Relaxed structures: P63/mcm Ta5N6(0001) on P63/mmc Ta2GaC(0001)

1 cell of Ta5N6(0001) on 3 of Ta2GaC(0001), with [2-1-10] along [1-100]; the film is strained by +3.6% and +3.6% in the plane and −2.7% along its normal. The learned potential PET-MAD placed the film on the substrate, for up to three pairs of terminations. DFT then relaxed up to 6 Å on each side of the interface, with the rest of the substrate held and the rest of the film rigid, and the same atoms of each slab alone.

The interface (6 C, 6 Ga, 18 N and 27 Ta atoms), relaxed in r2SCAN+rVV10:
57
Lattice="0 5.3634 0 -4.6449 -2.6817 0 0 0 43.2" pbc="T T F"
Ga -4.643 -0.894 7.451
Ga -3.094 1.788 7.451
Ga -1.546 4.469 7.451
Ta -3.095 -1.783 9.577
Ta -4.644 0.899 9.577
Ta -1.547 0.899 9.577
C -4.643 -2.678 10.813
C -3.095 0.003 10.813
C -1.546 2.685 10.813
Ta -1.548 -0.89 12.07
Ta -3.097 1.792 12.07
Ta 0 1.792 12.07
Ga -3.097 -1.788 14.223
Ga -1.548 0.894 14.223
Ga 0 3.576 14.223
Ta -4.636 -0.897 16.38
Ta -3.087 1.786 16.371
Ta -1.54 4.464 16.372
C -4.642 -2.661 17.623
C -3.113 -0.01 17.622
C -1.521 2.668 17.62
Ta -1.559 0.889 18.84
Ta -3.085 3.571 18.841
Ta -0.001 3.589 18.842
Ta -4.636 -0.9 21.215
N -3.124 -1.749 22.178
N -1.488 0.896 22.17
N -0.013 3.52 22.17
Ta -3.024 0.066 23.426
Ta -4.611 2.585 23.426
Ta -1.633 2.698 23.427
N -3.09 -1.74 24.761
N -1.498 0.867 24.762
N -0.035 3.546 24.761
Ta -4.638 -0.896 25.842
Ta -1.541 4.466 26.006
N -3.091 -0.068 27.182
N -0.043 0.031 27.183
N -1.484 2.709 27.183
Ta -4.581 0.928 28.496
Ta -1.6 0.922 28.494
Ta -3.084 3.507 28.497
N -3.088 -0.062 29.809
N -0.045 0.035 29.807
N -1.484 2.708 29.806
Ta -4.636 -0.892 31.035
Ta -1.536 4.468 31.071
N -3.122 -1.741 32.266
N -1.48 0.902 32.267
N -0.009 3.52 32.266
Ta -3.006 0.064 33.561
Ta -4.617 2.578 33.558
Ta -1.633 2.716 33.559
N -3.138 -1.746 34.87
N -4.642 0.82 34.876
N -1.47 0.915 34.871
Ta -4.633 -0.898 35.714

The strained slab of P63/mcm Ta5N6(0001) alone (18 N and 15 Ta atoms), relaxed in r2SCAN+rVV10:
33
Lattice="0 5.3634 0 -4.6449 -2.6817 0 0 0 28" pbc="T T F"
Ta -0.012 1.799 6.772
N -3.149 -1.731 7.627
N -1.499 0.915 7.629
N -0.034 3.529 7.628
Ta -3.037 0.084 8.932
Ta -4.628 2.592 8.93
Ta -1.659 2.717 8.934
N -3.121 -1.716 10.24
N -1.494 0.887 10.247
N -0.053 3.534 10.244
Ta -4.643 -0.889 11.396
Ta -1.549 -0.894 11.518
N -3.106 -0.057 12.687
N -0.058 0.042 12.688
N -1.499 2.72 12.688
Ta -4.596 0.938 14.002
Ta -1.615 0.932 14
Ta -3.099 3.518 14.002
N -3.103 -0.052 15.314
N -0.06 0.046 15.312
N -1.5 2.719 15.312
Ta -0.006 1.801 16.541
Ta -1.552 -0.884 16.576
N -3.137 -1.73 17.771
N -1.495 0.913 17.772
N -0.024 3.531 17.771
Ta -3.021 0.075 19.066
Ta -4.632 2.589 19.063
Ta -1.648 2.727 19.064
N -3.154 -1.735 20.376
N -1.485 0.925 20.376
N -0.012 3.512 20.381
Ta -0.003 1.794 21.219

The interface (6 C, 6 Ga, 18 N and 27 Ta atoms), relaxed in r2SCAN+rVV10:
57
Lattice="0 5.3634 0 -4.6449 -2.6817 0 0 0 43.2" pbc="T T F"
Ta -4.641 -0.892 7.429
Ta -3.093 1.79 7.429
Ta -1.544 4.471 7.429
C -3.092 0.001 8.699
C -4.64 2.683 8.699
C -1.544 2.683 8.699
Ta -3.095 -1.786 9.938
Ta -4.643 0.896 9.938
Ta -1.546 0.895 9.938
Ga -1.548 -0.894 12.07
Ga -3.097 1.788 12.07
Ga 0 1.788 12.07
Ta -3.1 -1.778 14.22
Ta -1.546 0.893 14.214
Ta -0.01 3.575 14.22
C -3.099 0.008 15.457
C -4.644 2.682 15.459
C -1.556 2.681 15.457
Ta -1.551 -0.891 16.685
Ta -3.099 1.79 16.654
Ta -0.003 1.789 16.686
Ga -3.089 -1.689 18.93
Ga -1.467 0.848 18.929
Ga -0.08 3.517 18.93
Ta -3.094 1.787 20.996
N -3.12 0.089 22.06
N -1.613 2.616 22.061
N -4.556 2.656 22.06
Ta -3.067 -1.704 23.286
Ta -1.49 0.825 23.286
Ta -0.087 3.557 23.286
N -4.609 -2.659 24.627
N -3.132 0.015 24.626
N -1.542 2.639 24.629
Ta -3.094 1.785 25.685
Ta -4.638 -0.896 25.847
N -4.585 0.865 27.04
N -1.55 0.957 27.042
N -3.148 3.543 27.041
Ta -3.04 -0.035 28.355
Ta -0.057 -0.029 28.355
Ta -1.542 2.75 28.353
N -4.591 0.865 29.667
N -1.552 0.96 29.666
N -3.147 3.544 29.665
Ta -3.099 1.791 30.894
Ta -0.001 1.787 30.93
N -3.12 0.055 32.124
N -1.585 2.637 32.125
N -4.588 2.672 32.124
Ta -3.08 -1.687 33.418
Ta -1.469 0.828 33.417
Ta -0.097 3.539 33.419
N -3.108 0.067 34.729
N -1.601 2.634 34.73
N -4.578 2.652 34.734
Ta -3.095 1.785 35.573
